Relaxed structures: Fm-3m BaS(100) on Fd-3m Si(100)

4 cells of BaS(100) on 5 of Si(100), with [01-1] along [01-3]; the film is strained by −5.0% and −5.0% in the plane and +1.9% along its normal. The learned potential PET-MAD placed the film on the substrate, for up to three pairs of terminations. DFT then relaxed up to 6 Å on each side of the interface, with the rest of the substrate held and the rest of the film rigid, and the same atoms of each slab alone.

The interface (24 Ba, 10 H, 24 S and 85 Si atoms), relaxed in r2SCAN+rVV10:
143
Lattice="3.8403 7.6806 0 -7.6806 3.8403 0 0 0 56" pbc="T T F"
H -1.918 1.659 6.778
H -5.758 5.5 6.778
H -1.918 5.5 6.778
H 1.923 5.5 6.778
H -1.918 9.34 6.778
H -5.766 3.691 7.928
H -1.926 3.691 7.928
H -5.766 7.531 7.928
H -1.926 7.531 7.928
H 1.915 7.531 7.928
Si -1.92 2.223 8.151
Si -5.761 6.063 8.151
Si -1.92 6.063 8.151
Si 1.92 6.063 8.151
Si -1.92 9.904 8.151
Si -0.001 1.895 9.443
Si -3.842 5.736 9.443
Si -0.001 5.736 9.443
Si -3.842 9.576 9.443
Si -0.001 9.576 9.443
Si -3.84 3.818 10.799
Si 0 3.818 10.799
Si -3.84 7.658 10.799
Si 0 7.658 10.799
Si -3.84 11.498 10.799
Si -5.761 3.842 12.155
Si -1.921 3.842 12.155
Si 1.92 3.842 12.155
Si -1.921 7.683 12.155
Si 1.92 7.683 12.155
Si -1.92 1.92 13.51
Si -5.76 5.76 13.51
Si -1.92 5.76 13.51
Si 1.92 5.76 13.51
Si -1.92 9.601 13.51
Si -3.84 1.92 14.867
Si 0 1.92 14.867
Si -3.84 5.76 14.867
Si 0 5.76 14.867
Si -3.84 9.601 14.867
Si 0 0 16.225
Si -3.84 3.84 16.225
Si 0 3.84 16.225
Si -3.84 7.681 16.225
Si 0 7.681 16.225
Si -5.76 3.84 17.583
Si -1.92 3.84 17.583
Si 1.92 3.84 17.583
Si -1.92 7.681 17.583
Si 1.92 7.681 17.583
Si -1.92 1.92 18.941
Si -5.76 5.76 18.941
Si -1.92 5.76 18.941
Si 1.92 5.76 18.941
Si -1.92 9.601 18.941
Si -3.84 1.92 20.298
Si 0 1.92 20.298
Si -3.84 5.76 20.298
Si 0 5.76 20.298
Si -3.84 9.601 20.298
Si 0 0 21.656
Si -3.84 3.84 21.656
Si 0 3.84 21.656
Si -3.84 7.681 21.656
Si 0 7.681 21.656
Si -5.76 3.84 23.014
Si -1.92 3.84 23.014
Si 1.92 3.84 23.014
Si -1.92 7.681 23.014
Si 1.92 7.681 23.014
Si -1.92 1.92 24.372
Si -5.76 5.76 24.372
Si -1.92 5.76 24.372
Si 1.92 5.76 24.372
Si -1.92 9.601 24.372
Si -0.003 5.676 25.731
Si -3.841 5.801 25.728
Si -0.001 9.54 25.689
Si -3.846 9.699 25.732
Si -0.003 1.909 25.781
Si -3.865 3.808 26.971
Si -0.024 7.595 27.029
Si -3.835 7.785 27.049
Si -0.008 0.029 27.224
Si -0.024 3.801 27.185
Si -1.895 7.81 28.411
Si -2.033 3.746 28.47
Si -5.654 3.8 28.465
Si 1.789 7.641 28.509
Si -5.729 7.723 28.494
Si -2.826 5.813 29.16
Si -5.059 5.755 29.649
Si -2.772 1.873 29.77
Si 2.313 5.768 29.811
Si -1.416 9.618 29.836
S -1.908 1.93 31.786
Ba 1.099 2.95 32.598
Ba -2.884 4.888 32.742
Ba 3.009 6.736 32.891
S 0.054 5.793 32.967
Ba -0.948 8.682 32.958
S -5.695 3.931 33.206
S -3.781 7.717 33.168
S 0.933 2.9 36.129
S -2.841 4.791 36.129
Ba 0.018 5.771 36.112
Ba -5.739 3.884 36.221
S 2.884 6.77 36.187
Ba -3.841 7.688 36.215
S -0.921 8.67 36.216
Ba -1.902 1.946 36.359
S -1.907 1.942 39.462
Ba 0.974 2.903 39.462
S -5.747 3.863 39.462
Ba -2.867 4.823 39.462
S 0.014 5.783 39.462
Ba 2.894 6.743 39.462
S -3.827 7.703 39.462
Ba -0.947 8.663 39.462
Ba -1.907 1.942 42.716
S 0.974 2.903 42.716
Ba -5.747 3.863 42.716
S -2.867 4.823 42.716
Ba 0.014 5.783 42.716
S 2.894 6.743 42.716
Ba -3.827 7.703 42.716
S -0.947 8.663 42.716
S -1.902 1.948 45.989
Ba 0.978 2.906 45.978
S -5.743 3.868 45.989
Ba -2.863 4.826 45.978
S 0.018 5.788 45.989
Ba 2.898 6.747 45.978
S -3.823 7.708 45.989
Ba -0.943 8.667 45.978
Ba -1.902 1.941 49.198
S 0.978 2.902 49.159
Ba -5.742 3.861 49.198
S -2.862 4.822 49.159
Ba 0.018 5.781 49.198
S 2.898 6.742 49.159
Ba -3.822 7.701 49.198
S -0.942 8.662 49.159

The strained slab of Fm-3m BaS(100) alone (24 Ba and 24 S atoms), relaxed in r2SCAN+rVV10:
48
Lattice="3.8403 7.6806 0 -7.6806 3.8403 0 0 0 30.24" pbc="T T F"
S -1.929 1.929 7.048
Ba 0.951 2.889 7.019
Ba -2.889 4.809 7.019
Ba 2.871 6.729 7.022
S -3.85 7.689 7.048
Ba -0.969 8.649 7.021
S -5.77 3.849 7.057
S -0.009 5.769 7.058
Ba -1.932 1.929 10.239
S 0.949 2.889 10.219
Ba -5.772 3.849 10.247
S -2.891 4.809 10.219
Ba -0.012 5.769 10.248
S 2.869 6.729 10.22
Ba -3.852 7.689 10.241
S -0.971 8.649 10.22
S -1.935 1.927 13.496
Ba 0.945 2.887 13.496
S -5.775 3.847 13.496
Ba -2.895 4.807 13.496
S -0.015 5.768 13.496
Ba 2.866 6.728 13.496
S -3.855 7.688 13.496
Ba -0.975 8.648 13.496
Ba -1.935 1.927 16.749
S 0.945 2.887 16.749
Ba -5.775 3.847 16.749
S -2.895 4.807 16.749
Ba -0.015 5.768 16.749
S 2.866 6.728 16.749
Ba -3.855 7.688 16.749
S -0.975 8.648 16.749
S -1.931 1.932 20.022
Ba 0.949 2.891 20.011
S -5.771 3.853 20.022
Ba -2.891 4.811 20.011
S -0.011 5.773 20.022
Ba 2.869 6.731 20.011
S -3.851 7.693 20.022
Ba -0.971 8.651 20.011
Ba -1.93 1.925 23.232
S 0.95 2.886 23.193
Ba -5.771 3.845 23.232
S -2.89 4.807 23.193
Ba -0.01 5.766 23.232
S 2.87 6.727 23.193
Ba -3.851 7.686 23.232
S -0.97 8.647 23.193
